Relaxed structures from a DFT study of these cases:
- MoO2Cl2 adsorbed on a full inhibitor layer of acetic acid (bound by AcOH → C2H3O2* + ½ H2; 5.6 per nm²) on bare TiN(100)
- the reaction [C2H3O2]* + MoO2Cl2 → Cl* + [C2H3O2]MoO2Cl* at a full inhibitor layer of acetic acid (bound by AcOH → C2H3O2* + ½ H2; 5.6 per nm²) on bare TiN(100)
- MoO2Cl2 adsorbed on a full inhibitor layer of acetic acid (bound by AcOH → C2H3O2* + ½ H2; 5.6 per nm²), less one molecule per cell, on bare TiN(100)
- the reaction MoO2Cl2 → MoO2Cl* + Cl* at a full inhibitor layer of acetic acid (bound by AcOH → C2H3O2* + ½ H2; 5.6 per nm²), less one molecule per cell, on bare TiN(100)
- the reaction [C2H3O2]* + MoO2Cl2 → Cl* + [C2H3O2]MoO2Cl* at a full inhibitor layer of acetic acid (bound by AcOH → C2H3O2* + ½ H2; 5.6 per nm²), less one molecule per cell, on bare TiN(100)

They can include metastable forms and reference structures, such as a clean host or a free molecule. Learned potentials proposed many of the starting structures, and made any amorphous part.

A slab (C20Cl2H30MoN80O22Ti80), relaxed in r2SCAN+rVV10 with the first 80 atoms held:
235
Lattice="13.3585 0 0 0 13.3585 0 0 0 27.5" pbc="T T F"
N 0 0 6
N 6.679 0 6
Ti 4.676 0.668 6
Ti 11.355 0.668 6
N 2.672 1.336 6
N 9.351 1.336 6
Ti 0.668 2.004 6
Ti 7.347 2.004 6
N 5.343 2.672 6
N 12.023 2.672 6
Ti 3.34 3.34 6
Ti 10.019 3.34 6
N 1.336 4.008 6
N 8.015 4.008 6
Ti 6.011 4.676 6
Ti 12.691 4.676 6
N 4.008 5.343 6
N 10.687 5.343 6
Ti 2.004 6.011 6
Ti 8.683 6.011 6
N 0 6.679 6
N 6.679 6.679 6
Ti 4.676 7.347 6
Ti 11.355 7.347 6
N 2.672 8.015 6
N 9.351 8.015 6
Ti 0.668 8.683 6
Ti 7.347 8.683 6
N 5.343 9.351 6
N 12.023 9.351 6
Ti 3.34 10.019 6
Ti 10.019 10.019 6
N 1.336 10.687 6
N 8.015 10.687 6
Ti 6.011 11.355 6
Ti 12.691 11.355 6
N 4.008 12.023 6
N 10.687 12.023 6
Ti 2.004 12.691 6
Ti 8.683 12.691 6
Ti 0 0 8.112
Ti 6.679 0 8.112
N 4.676 0.668 8.112
N 11.355 0.668 8.112
Ti 2.672 1.336 8.112
Ti 9.351 1.336 8.112
N 0.668 2.004 8.112
N 7.347 2.004 8.112
Ti 5.343 2.672 8.112
Ti 12.023 2.672 8.112
N 3.34 3.34 8.112
N 10.019 3.34 8.112
Ti 1.336 4.008 8.112
Ti 8.015 4.008 8.112
N 6.011 4.676 8.112
N 12.691 4.676 8.112
Ti 4.008 5.343 8.112
Ti 10.687 5.343 8.112
N 2.004 6.011 8.112
N 8.683 6.011 8.112
Ti 0 6.679 8.112
Ti 6.679 6.679 8.112
N 4.676 7.347 8.112
N 11.355 7.347 8.112
Ti 2.672 8.015 8.112
Ti 9.351 8.015 8.112
N 0.668 8.683 8.112
N 7.347 8.683 8.112
Ti 5.343 9.351 8.112
Ti 12.023 9.351 8.112
N 3.34 10.019 8.112
N 10.019 10.019 8.112
Ti 1.336 10.687 8.112
Ti 8.015 10.687 8.112
N 6.011 11.355 8.112
N 12.691 11.355 8.112
Ti 4.008 12.023 8.112
Ti 10.687 12.023 8.112
N 2.004 12.691 8.112
N 8.683 12.691 8.112
Ti 4.678 0.674 10.222
Ti 11.355 0.662 10.227
Ti 0.66 2.007 10.225
Ti 7.359 1.993 10.222
N 5.349 2.672 10.249
Ti 3.341 3.347 10.221
Ti 10.022 3.34 10.229
Ti 6.012 4.676 10.208
Ti 12.691 4.675 10.24
Ti 2.001 6.012 10.228
Ti 8.682 6.004 10.222
Ti 11.363 7.344 10.224
Ti 4.664 7.359 10.223
Ti 0.669 8.69 10.227
Ti 7.346 8.677 10.223
Ti 3.341 10.024 10.233
Ti 10.012 10.01 10.22
Ti 6.011 11.355 10.219
Ti 12.691 11.355 10.218
Ti 2.012 12.7 10.22
Ti 8.683 12.685 10.233
N 0.003 0 10.254
N 2.672 1.345 10.254
N 9.357 1.331 10.261
N 12.02 2.671 10.262
N 1.334 4.008 10.261
N 8.016 4.002 10.252
N 4.007 5.35 10.253
N 10.689 5.343 10.261
N 0.003 6.679 10.261
N 6.675 6.679 10.251
N 2.667 8.021 10.264
N 9.352 8.006 10.255
N 5.342 9.353 10.259
N 12.021 9.351 10.254
N 1.34 10.693 10.258
N 8.014 10.683 10.255
N 4.01 12.026 10.256
N 10.684 12.017 10.257
N 6.681 13.356 10.257
N 6.012 4.676 12.236
N 6.012 11.355 12.245
N 12.691 11.355 12.245
N 11.368 0.631 12.294
N 4.669 0.707 12.282
N 0.645 1.993 12.291
N 7.365 1.971 12.286
N 3.372 3.36 12.289
N 10.006 3.361 12.294
N 2.017 5.989 12.29
N 8.651 5.992 12.294
N 4.657 7.38 12.285
N 11.378 7.359 12.288
N 7.357 8.644 12.283
N 0.656 8.72 12.294
N 9.99 9.994 12.281
N 2.036 12.717 12.28
Ti 9.36 1.318 12.38
Ti 2.679 1.359 12.367
Ti 5.355 2.68 12.355
Ti 12.016 2.671 12.381
Ti 1.336 4.003 12.38
Ti 8.012 4.002 12.359
N 12.691 4.674 12.366
Ti 4.012 5.348 12.361
Ti 10.685 5.346 12.378
Ti 0.005 6.679 12.379
Ti 6.67 6.67 12.361
Ti 2.661 8.033 12.39
Ti 9.343 7.991 12.368
Ti 5.34 9.358 12.378
Ti 12.023 9.358 12.365
N 3.341 10.03 12.363
Ti 1.341 10.704 12.378
Ti 8.014 10.673 12.368
Ti 4.012 12.039 12.372
Ti 10.683 12.005 12.371
N 8.682 12.678 12.362
Ti 0.001 13.354 12.364
Ti 6.684 13.353 12.374
O 9.69 1.478 14.386
O 2.562 1.686 14.381
O 11.7 2.481 14.382
O 5.688 2.815 14.373
O 1.545 3.688 14.382
O 7.701 3.811 14.367
O 4.315 5.551 14.368
O 10.518 5.677 14.38
O 6.323 6.553 14.372
O 0.308 6.857 14.37
O 9.501 7.68 14.387
O 2.323 7.846 14.386
O 5.711 9.484 14.377
O 11.828 9.65 14.372
O 7.731 10.459 14.365
O 1.208 11.061 14.373
O 10.816 11.654 14.378
O 4.301 12.264 14.365
O 0.205 13.067 14.365
O 6.328 13.225 14.38
C 6.73 3.245 14.949
C 5.266 6.156 14.946
C 10.702 1.969 14.968
C 2.099 2.712 14.963
C 10.045 6.693 14.966
C 1.312 7.352 14.966
C 6.757 9.901 14.954
C 11.254 10.618 14.957
C 0.786 12.105 14.951
C 5.282 12.805 14.957
C 6.848 3.038 16.428
C 5.109 6.466 16.402
C 6.872 9.701 16.432
C 11.051 10.505 16.436
C 1.012 12.214 16.426
C 5.174 12.964 16.441
C 10.699 1.964 16.466
C 2.262 2.794 16.45
C 10.183 6.749 16.457
C 1.273 7.38 16.46
H 4.675 7.47 16.463
H 4.511 0.454 16.632
H 7.419 2.117 16.574
H 3.268 3.178 16.643
H 7.378 8.742 16.583
H 10.142 9.917 16.587
H 2.077 12.415 16.573
H 11.12 7.27 16.677
H 10.284 1.027 16.833
H 10.047 2.774 16.804
H 0.593 6.621 16.839
H 0.912 8.365 16.77
H 2.184 1.806 16.901
H 11.7 2.132 16.855
H 5.871 2.915 16.89
H 1.54 3.482 16.881
H 7.401 3.856 16.887
H 10.244 5.747 16.875
H 4.428 5.767 16.883
H 6.073 6.486 16.906
H 2.272 7.252 16.871
H 9.368 7.314 16.903
H 5.887 9.652 16.891
H 11.879 9.975 16.905
H 7.483 10.484 16.877
H 0.795 11.267 16.918
H 10.909 11.486 16.885
H 4.714 12.078 16.877
H 0.422 13.021 16.854
H 6.144 13.164 16.888
O 3.524 9.908 17.168
Mo 3.009 9.826 18.782
O 1.316 9.759 18.897
Cl 3.971 8.003 19.762
Cl 3.812 11.654 19.885

A slab (C20Cl2H30MoN80O22Ti80), relaxed in r2SCAN+rVV10 with the first 80 atoms held:
235
Lattice="13.3585 0 0 0 13.3585 0 0 0 27.5" pbc="T T F"
N 0 0 6
N 6.679 0 6
Ti 4.676 0.668 6
Ti 11.355 0.668 6
N 2.672 1.336 6
N 9.351 1.336 6
Ti 0.668 2.004 6
Ti 7.347 2.004 6
N 5.343 2.672 6
N 12.023 2.672 6
Ti 3.34 3.34 6
Ti 10.019 3.34 6
N 1.336 4.008 6
N 8.015 4.008 6
Ti 6.011 4.676 6
Ti 12.691 4.676 6
N 4.008 5.343 6
N 10.687 5.343 6
Ti 2.004 6.011 6
Ti 8.683 6.011 6
N 0 6.679 6
N 6.679 6.679 6
Ti 4.676 7.347 6
Ti 11.355 7.347 6
N 2.672 8.015 6
N 9.351 8.015 6
Ti 0.668 8.683 6
Ti 7.347 8.683 6
N 5.343 9.351 6
N 12.023 9.351 6
Ti 3.34 10.019 6
Ti 10.019 10.019 6
N 1.336 10.687 6
N 8.015 10.687 6
Ti 6.011 11.355 6
Ti 12.691 11.355 6
N 4.008 12.023 6
N 10.687 12.023 6
Ti 2.004 12.691 6
Ti 8.683 12.691 6
Ti 0 0 8.112
Ti 6.679 0 8.112
N 4.676 0.668 8.112
N 11.355 0.668 8.112
Ti 2.672 1.336 8.112
Ti 9.351 1.336 8.112
N 0.668 2.004 8.112
N 7.347 2.004 8.112
Ti 5.343 2.672 8.112
Ti 12.023 2.672 8.112
N 3.34 3.34 8.112
N 10.019 3.34 8.112
Ti 1.336 4.008 8.112
Ti 8.015 4.008 8.112
N 6.011 4.676 8.112
N 12.691 4.676 8.112
Ti 4.008 5.343 8.112
Ti 10.687 5.343 8.112
N 2.004 6.011 8.112
N 8.683 6.011 8.112
Ti 0 6.679 8.112
Ti 6.679 6.679 8.112
N 4.676 7.347 8.112
N 11.355 7.347 8.112
Ti 2.672 8.015 8.112
Ti 9.351 8.015 8.112
N 0.668 8.683 8.112
N 7.347 8.683 8.112
Ti 5.343 9.351 8.112
Ti 12.023 9.351 8.112
N 3.34 10.019 8.112
N 10.019 10.019 8.112
Ti 1.336 10.687 8.112
Ti 8.015 10.687 8.112
N 6.011 11.355 8.112
N 12.691 11.355 8.112
Ti 4.008 12.023 8.112
Ti 10.687 12.023 8.112
N 2.004 12.691 8.112
N 8.683 12.691 8.112
Ti 4.678 0.673 10.223
Ti 11.353 0.663 10.227
Ti 0.66 2.008 10.224
Ti 7.358 1.993 10.223
N 5.348 2.672 10.25
Ti 3.339 3.346 10.222
Ti 10.023 3.34 10.229
Ti 6.011 4.676 10.209
Ti 12.69 4.676 10.242
Ti 1.999 6.012 10.228
Ti 8.682 6.005 10.223
Ti 11.363 7.343 10.226
Ti 4.665 7.357 10.221
Ti 0.669 8.688 10.227
Ti 7.345 8.677 10.223
Ti 3.341 10.024 10.231
Ti 10.012 10.01 10.22
Ti 6.012 11.355 10.218
Ti 12.691 11.354 10.217
Ti 2.011 12.699 10.219
Ti 8.683 12.686 10.233
N 0.002 0.001 10.253
N 2.671 1.344 10.254
N 9.356 1.331 10.26
N 12.02 2.672 10.263
N 1.334 4.008 10.262
N 8.016 4.002 10.254
N 4.006 5.349 10.253
N 10.688 5.343 10.262
N 0.002 6.68 10.265
N 6.675 6.679 10.252
N 2.667 8.02 10.26
N 9.352 8.007 10.255
N 5.342 9.353 10.258
N 12.021 9.35 10.254
N 1.339 10.693 10.257
N 8.014 10.683 10.255
N 4.01 12.026 10.255
N 10.684 12.017 10.257
N 6.681 13.356 10.258
N 6.01 4.676 12.236
N 6.012 11.354 12.244
N 12.69 11.355 12.244
N 11.367 0.632 12.295
N 4.668 0.706 12.285
N 0.644 1.992 12.291
N 7.364 1.972 12.287
N 3.371 3.359 12.291
N 10.005 3.361 12.295
N 2.017 5.99 12.289
N 8.65 5.992 12.293
N 4.658 7.379 12.284
N 11.379 7.359 12.294
N 7.356 8.645 12.282
N 0.656 8.72 12.294
N 9.989 9.994 12.282
N 2.035 12.717 12.278
Ti 9.359 1.318 12.38
Ti 2.679 1.357 12.367
Ti 5.353 2.68 12.357
Ti 12.014 2.67 12.384
Ti 1.335 4.002 12.383
Ti 8.011 4.002 12.362
N 12.69 4.676 12.372
Ti 4.01 5.348 12.361
Ti 10.687 5.348 12.381
Ti 0.009 6.681 12.39
Ti 6.667 6.67 12.363
Ti 2.665 8.036 12.382
Ti 9.343 7.993 12.367
Ti 5.341 9.358 12.377
Ti 12.023 9.357 12.366
N 3.342 10.031 12.362
Ti 1.341 10.705 12.376
Ti 8.012 10.672 12.371
Ti 4.011 12.039 12.373
Ti 10.682 12.005 12.373
N 8.682 12.678 12.364
Ti -0.001 13.354 12.363
Ti 6.683 13.353 12.375
O 9.685 1.481 14.385
O 2.549 1.676 14.384
O 11.698 2.479 14.386
O 5.687 2.809 14.369
O 1.537 3.681 14.38
O 7.698 3.809 14.375
O 4.31 5.548 14.368
O 10.486 5.665 14.386
O 6.321 6.545 14.378
O 0.334 6.866 14.382
O 9.47 7.669 14.385
O 2.343 7.864 14.375
O 5.713 9.471 14.38
O 11.828 9.652 14.37
O 7.734 10.444 14.369
O 1.211 11.063 14.368
O 10.821 11.657 14.378
O 4.309 12.242 14.364
O 0.202 13.066 14.364
O 6.335 13.206 14.381
C 6.728 3.232 14.95
C 0.788 12.106 14.948
C 10.696 1.972 14.969
C 2.068 2.693 14.966
C 5.268 6.138 14.952
C 9.948 6.651 14.967
C 1.343 7.361 14.968
C 6.772 9.861 14.954
C 11.263 10.622 14.956
C 5.309 12.742 14.96
C 6.84 3 16.426
C 5.125 6.402 16.419
C 6.919 9.591 16.418
C 11.071 10.523 16.438
C 1.022 12.212 16.419
C 10.688 1.98 16.468
C 2.144 2.758 16.461
C 9.831 6.587 16.46
C 1.363 7.318 16.463
H 4.668 7.391 16.529
H 7.437 8.631 16.508
C 5.254 12.777 16.455
H 7.4 2.069 16.557
H 10.063 10.131 16.6
H 2.087 12.402 16.572
H 2.871 3.53 16.724
H 8.859 6.141 16.693
H 4.53 0.182 16.752
H 10.142 1.119 16.848
H 10.169 2.887 16.791
H 1.653 6.307 16.763
H 4.883 11.826 16.838
H 2.45 1.806 16.886
H 11.703 2.008 16.857
H 5.859 2.88 16.88
H 1.18 3.069 16.864
H 7.402 3.802 16.904
H 4.467 5.67 16.883
H 10.612 5.957 16.879
H 6.097 6.424 16.908
H 0.365 7.508 16.855
H 9.86 7.585 16.894
H 2.08 8.032 16.863
H 5.949 9.513 16.905
H 11.791 9.838 16.883
H 7.535 10.356 16.887
H 0.792 11.264 16.906
H 11.126 11.507 16.901
H 0.445 13.023 16.856
H 6.224 13.018 16.881
O 3.855 9.571 18.002
O 3.134 12.084 19.007
Mo 3.056 10.409 19.249
Cl 0.881 9.715 19.38
Cl 3.964 9.864 21.261

A slab (C20Cl2H30MoN80O22Ti80, net moment 0.6 μB), relaxed in r2SCAN+rVV10 with the first 80 atoms held:
235
Lattice="13.3585 0 0 0 13.3585 0 0 0 27.5" pbc="T T F"
N 0 0 6
N 6.679 0 6
Ti 4.676 0.668 6
Ti 11.355 0.668 6
N 2.672 1.336 6
N 9.351 1.336 6
Ti 0.668 2.004 6
Ti 7.347 2.004 6
N 5.343 2.672 6
N 12.023 2.672 6
Ti 3.34 3.34 6
Ti 10.019 3.34 6
N 1.336 4.008 6
N 8.015 4.008 6
Ti 6.011 4.676 6
Ti 12.691 4.676 6
N 4.008 5.343 6
N 10.687 5.343 6
Ti 2.004 6.011 6
Ti 8.683 6.011 6
N 0 6.679 6
N 6.679 6.679 6
Ti 4.676 7.347 6
Ti 11.355 7.347 6
N 2.672 8.015 6
N 9.351 8.015 6
Ti 0.668 8.683 6
Ti 7.347 8.683 6
N 5.343 9.351 6
N 12.023 9.351 6
Ti 3.34 10.019 6
Ti 10.019 10.019 6
N 1.336 10.687 6
N 8.015 10.687 6
Ti 6.011 11.355 6
Ti 12.691 11.355 6
N 4.008 12.023 6
N 10.687 12.023 6
Ti 2.004 12.691 6
Ti 8.683 12.691 6
Ti 0 0 8.112
Ti 6.679 0 8.112
N 4.676 0.668 8.112
N 11.355 0.668 8.112
Ti 2.672 1.336 8.112
Ti 9.351 1.336 8.112
N 0.668 2.004 8.112
N 7.347 2.004 8.112
Ti 5.343 2.672 8.112
Ti 12.023 2.672 8.112
N 3.34 3.34 8.112
N 10.019 3.34 8.112
Ti 1.336 4.008 8.112
Ti 8.015 4.008 8.112
N 6.011 4.676 8.112
N 12.691 4.676 8.112
Ti 4.008 5.343 8.112
Ti 10.687 5.343 8.112
N 2.004 6.011 8.112
N 8.683 6.011 8.112
Ti 0 6.679 8.112
Ti 6.679 6.679 8.112
N 4.676 7.347 8.112
N 11.355 7.347 8.112
Ti 2.672 8.015 8.112
Ti 9.351 8.015 8.112
N 0.668 8.683 8.112
N 7.347 8.683 8.112
Ti 5.343 9.351 8.112
Ti 12.023 9.351 8.112
N 3.34 10.019 8.112
N 10.019 10.019 8.112
Ti 1.336 10.687 8.112
Ti 8.015 10.687 8.112
N 6.011 11.355 8.112
N 12.691 11.355 8.112
Ti 4.008 12.023 8.112
Ti 10.687 12.023 8.112
N 2.004 12.691 8.112
N 8.683 12.691 8.112
Ti 4.677 0.673 10.222
Ti 11.354 0.663 10.227
Ti 0.661 2.007 10.224
Ti 7.358 1.993 10.222
Ti 3.34 3.346 10.221
Ti 10.022 3.339 10.228
Ti 6.011 4.676 10.208
Ti 12.69 4.674 10.24
Ti 2 6.012 10.228
Ti 8.682 6.005 10.222
Ti 11.362 7.344 10.224
Ti 4.664 7.358 10.223
Ti 0.669 8.689 10.227
Ti 7.346 8.677 10.223
Ti 3.34 10.023 10.232
Ti 10.012 10.01 10.22
Ti 6.011 11.354 10.218
Ti 12.691 11.355 10.217
Ti 2.011 12.699 10.219
Ti 8.683 12.686 10.232
N 0.002 0.001 10.254
N 2.671 1.344 10.255
N 9.356 1.331 10.261
N 5.348 2.672 10.25
N 12.02 2.671 10.263
N 1.334 4.008 10.262
N 8.016 4.002 10.253
N 4.006 5.349 10.254
N 10.688 5.342 10.261
N 0.002 6.679 10.261
N 6.675 6.679 10.252
N 2.667 8.02 10.264
N 9.351 8.007 10.255
N 5.342 9.353 10.26
N 12.021 9.35 10.255
N 1.339 10.692 10.259
N 8.014 10.683 10.256
N 4.009 12.026 10.257
N 10.684 12.017 10.257
N 6.681 13.356 10.258
N 6.011 4.676 12.235
N 6.011 11.355 12.243
N 12.69 11.355 12.244
N 11.368 0.632 12.293
N 4.668 0.706 12.281
N 0.645 1.992 12.291
N 7.364 1.972 12.285
N 3.371 3.359 12.289
N 10.005 3.361 12.293
N 2.016 5.989 12.288
N 8.651 5.992 12.294
N 4.656 7.379 12.284
N 11.378 7.359 12.287
N 7.356 8.645 12.282
N 0.655 8.719 12.293
N 9.989 9.994 12.28
N 2.035 12.716 12.278
Ti 9.359 1.318 12.381
Ti 2.679 1.358 12.368
Ti 5.354 2.68 12.357
Ti 12.015 2.671 12.382
Ti 1.335 4.002 12.381
Ti 8.011 4.002 12.361
N 12.69 4.674 12.367
Ti 4.011 5.348 12.363
Ti 10.684 5.346 12.379
Ti 0.004 6.679 12.38
Ti 6.67 6.67 12.363
Ti 2.661 8.032 12.391
Ti 9.343 7.991 12.369
Ti 5.34 9.357 12.38
Ti 12.022 9.358 12.366
N 3.341 10.03 12.362
Ti 1.341 10.704 12.379
Ti 8.014 10.673 12.37
Ti 4.011 12.039 12.374
Ti 10.683 12.005 12.373
N 8.682 12.679 12.362
Ti 0 13.354 12.366
Ti 6.683 13.353 12.376
O 9.689 1.48 14.385
O 2.561 1.686 14.381
O 11.7 2.481 14.382
O 5.687 2.816 14.374
O 1.543 3.688 14.381
O 7.7 3.81 14.367
O 4.314 5.551 14.368
O 10.517 5.676 14.38
O 6.322 6.553 14.372
O 0.307 6.857 14.37
O 9.502 7.68 14.386
O 2.322 7.844 14.384
O 5.711 9.484 14.375
O 11.827 9.65 14.372
O 7.731 10.459 14.365
O 1.206 11.061 14.371
O 10.818 11.654 14.378
O 4.3 12.264 14.364
O 0.205 13.068 14.365
O 6.328 13.224 14.38
C 6.729 3.245 14.95
C 5.264 6.158 14.948
C 10.701 1.971 14.968
C 2.098 2.712 14.964
C 10.046 6.692 14.966
C 1.311 7.351 14.966
C 6.756 9.901 14.954
C 11.255 10.618 14.957
C 0.786 12.105 14.952
C 5.281 12.804 14.957
C 6.846 3.04 16.429
C 5.107 6.468 16.403
C 6.868 9.7 16.433
C 11.055 10.507 16.437
C 1.012 12.213 16.425
C 5.173 12.962 16.441
C 10.697 1.968 16.466
C 2.26 2.794 16.451
C 10.184 6.75 16.457
C 1.274 7.38 16.459
H 4.673 7.473 16.465
H 4.511 0.453 16.632
H 7.416 2.118 16.577
H 3.266 3.179 16.644
H 7.371 8.741 16.585
H 10.142 9.923 16.59
H 2.078 12.413 16.573
H 11.121 7.271 16.675
H 10.278 1.033 16.834
H 10.048 2.781 16.802
H 0.595 6.621 16.84
H 0.914 8.365 16.77
H 2.184 1.806 16.902
H 11.698 2.133 16.856
H 5.869 2.918 16.891
H 1.538 3.482 16.882
H 7.399 3.858 16.888
H 10.246 5.748 16.876
H 4.424 5.771 16.884
H 6.07 6.488 16.908
H 2.274 7.255 16.87
H 9.369 7.315 16.903
H 5.883 9.655 16.89
H 11.881 9.974 16.906
H 7.481 10.482 16.879
H 0.798 11.266 16.919
H 10.917 11.488 16.886
H 4.711 12.077 16.877
H 0.423 13.02 16.854
H 6.143 13.16 16.889
O 3.539 9.911 17.131
Mo 3.004 9.827 18.745
O 1.307 9.763 18.874
Cl 3.983 8.008 19.738
Cl 3.837 11.639 19.871

A slab (C20Cl2H30MoN80O22Ti80), relaxed in r2SCAN+rVV10 with the first 80 atoms held:
235
Lattice="13.3585 0 0 0 13.3585 0 0 0 27.5" pbc="T T F"
N 0 0 6
N 6.679 0 6
Ti 4.676 0.668 6
Ti 11.355 0.668 6
N 2.672 1.336 6
N 9.351 1.336 6
Ti 0.668 2.004 6
Ti 7.347 2.004 6
N 5.343 2.672 6
N 12.023 2.672 6
Ti 3.34 3.34 6
Ti 10.019 3.34 6
N 1.336 4.008 6
N 8.015 4.008 6
Ti 6.011 4.676 6
Ti 12.691 4.676 6
N 4.008 5.343 6
N 10.687 5.343 6
Ti 2.004 6.011 6
Ti 8.683 6.011 6
N 0 6.679 6
N 6.679 6.679 6
Ti 4.676 7.347 6
Ti 11.355 7.347 6
N 2.672 8.015 6
N 9.351 8.015 6
Ti 0.668 8.683 6
Ti 7.347 8.683 6
N 5.343 9.351 6
N 12.023 9.351 6
Ti 3.34 10.019 6
Ti 10.019 10.019 6
N 1.336 10.687 6
N 8.015 10.687 6
Ti 6.011 11.355 6
Ti 12.691 11.355 6
N 4.008 12.023 6
N 10.687 12.023 6
Ti 2.004 12.691 6
Ti 8.683 12.691 6
Ti 0 0 8.112
Ti 6.679 0 8.112
N 4.676 0.668 8.112
N 11.355 0.668 8.112
Ti 2.672 1.336 8.112
Ti 9.351 1.336 8.112
N 0.668 2.004 8.112
N 7.347 2.004 8.112
Ti 5.343 2.672 8.112
Ti 12.023 2.672 8.112
N 3.34 3.34 8.112
N 10.019 3.34 8.112
Ti 1.336 4.008 8.112
Ti 8.015 4.008 8.112
N 6.011 4.676 8.112
N 12.691 4.676 8.112
Ti 4.008 5.343 8.112
Ti 10.687 5.343 8.112
N 2.004 6.011 8.112
N 8.683 6.011 8.112
Ti 0 6.679 8.112
Ti 6.679 6.679 8.112
N 4.676 7.347 8.112
N 11.355 7.347 8.112
Ti 2.672 8.015 8.112
Ti 9.351 8.015 8.112
N 0.668 8.683 8.112
N 7.347 8.683 8.112
Ti 5.343 9.351 8.112
Ti 12.023 9.351 8.112
N 3.34 10.019 8.112
N 10.019 10.019 8.112
Ti 1.336 10.687 8.112
Ti 8.015 10.687 8.112
N 6.011 11.355 8.112
N 12.691 11.355 8.112
Ti 4.008 12.023 8.112
Ti 10.687 12.023 8.112
N 2.004 12.691 8.112
N 8.683 12.691 8.112
N 6.68 -0.001 10.249
Ti 4.67 0.671 10.234
Ti 11.356 0.664 10.229
Ti 0.658 2.003 10.233
Ti 7.353 1.996 10.216
Ti 3.337 3.341 10.24
Ti 10.019 3.339 10.219
N 1.334 4.008 10.25
N 8.013 4.003 10.249
Ti 6.007 4.671 10.206
Ti 12.691 4.672 10.232
Ti 2.003 6.013 10.22
Ti 8.682 6.004 10.214
N 6.675 6.679 10.241
Ti 11.362 7.348 10.218
Ti 4.665 7.356 10.222
N 9.353 8.008 10.25
Ti 0.672 8.694 10.228
Ti 7.351 8.679 10.215
Ti 3.337 10.029 10.242
Ti 10.019 10.012 10.216
Ti 6.01 11.355 10.214
Ti 12.701 11.357 10.236
Ti 8.687 12.685 10.226
N 0.001 0.001 10.26
N 2.667 1.34 10.279
N 9.355 1.331 10.257
N 5.342 2.669 10.254
N 12.018 2.672 10.261
N 4.007 5.346 10.254
N 10.687 5.345 10.254
N 0.002 6.681 10.254
N 2.669 8.021 10.265
N 5.342 9.352 10.255
N 12.025 9.354 10.256
N 1.342 10.695 10.269
N 8.016 10.684 10.252
N 4.008 12.028 10.267
N 10.688 12.017 10.26
Ti 2.006 12.697 10.251
N 6.012 4.675 12.231
N 6.028 11.35 12.231
N 11.347 0.647 12.279
N 4.664 0.701 12.308
N 0.641 2.011 12.303
N 7.364 1.977 12.276
N 3.364 3.347 12.331
N 9.992 3.366 12.269
N 2.018 5.996 12.268
N 8.653 5.993 12.281
Ti 6.682 6.676 12.336
N 4.662 7.376 12.287
N 11.377 7.359 12.286
N 7.36 8.646 12.273
N 0.657 8.704 12.287
N 9.991 9.988 12.264
N 12.703 11.359 12.287
Ti 6.705 0.005 12.357
Ti 13.347 0 12.364
Ti 9.367 1.32 12.385
Ti 2.649 1.359 12.366
Ti 5.34 2.671 12.365
Ti 12.012 2.689 12.388
Ti 1.326 4.009 12.357
Ti 8.003 4 12.356
N 12.683 4.681 12.351
Ti 10.68 5.35 12.368
Ti 4.024 5.352 12.359
Ti 13.351 6.68 12.364
Ti 2.654 8.012 12.384
Ti 9.353 7.996 12.359
Ti 5.336 9.347 12.366
Ti 12.038 9.361 12.375
N 3.361 10.019 12.354
Ti 1.361 10.713 12.415
Ti 8.004 10.668 12.363
Ti 10.668 12 12.382
Ti 4.037 12.051 12.384
N 2.018 12.709 12.364
N 8.687 12.68 12.354
O 11.612 2.646 14.35
O 0.283 6.8 14.347
O 9.675 1.52 14.379
O 5.704 2.778 14.375
O 7.706 3.792 14.372
O 1.586 3.884 14.366
O 4.403 5.56 14.375
O 10.489 5.664 14.369
O 6.421 6.541 14.351
O 2.332 7.712 14.412
O 9.481 7.672 14.38
O 5.709 9.418 14.385
O 11.827 9.646 14.371
O 7.72 10.416 14.369
O 1.464 10.62 14.418
O 10.711 11.591 14.356
O 4.514 12.135 14.351
O 6.463 13.23 14.358
O 2.347 1.809 14.726
Cl 13.091 0.026 14.793
C 6.77 3.157 14.943
C 5.401 6.087 14.945
C 6.785 9.785 14.943
C 5.505 12.646 14.946
C 10.634 2.119 14.957
C 2.247 3.064 15.043
C 9.976 6.659 14.957
C 1.334 7.158 14.956
C 11.231 10.605 14.952
C 2.018 11.074 15.452
O 2.255 12.296 15.645
H 3.112 4.662 16.081
H 3.175 9.424 16.064
C 2.955 3.604 16.246
H 7.548 1.86 16.377
C 10.603 2.247 16.444
C 6.964 2.786 16.381
H 3.899 3.082 16.379
C 5.375 6.208 16.442
C 1.345 6.874 16.429
H 7.563 8.48 16.371
C 6.996 9.415 16.379
C 11.151 10.593 16.443
C 5.545 12.567 16.437
C 9.928 6.608 16.455
C 2.445 10.104 16.51
Mo 1.525 0.64 16.571
H 1.081 5.826 16.573
H 10.189 3.233 16.676
H 9.057 6.009 16.738
H 4.712 7.04 16.695
H 4.919 0.011 16.836
H 11.617 2.202 16.837
H 10.815 6.108 16.839
H 6.368 6.422 16.828
H 1.585 9.511 16.817
H 11.463 9.633 16.846
H 10.135 10.838 16.752
H 11.809 11.379 16.824
H 5.106 11.63 16.776
H 6.564 12.682 16.799
H 9.969 1.481 16.884
O 0.546 1.987 16.91
H 6.016 2.59 16.877
H 7.541 3.544 16.907
H 4.97 5.308 16.9
H 2.308 7.093 16.881
H 0.566 7.469 16.909
H 9.824 7.604 16.878
H 6.05 9.25 16.89
H 7.591 10.17 16.889
H 2.348 3.452 17.138
O 3.005 0.972 17.331
H 2.857 10.625 17.369
Cl 0.536 12.572 18.121
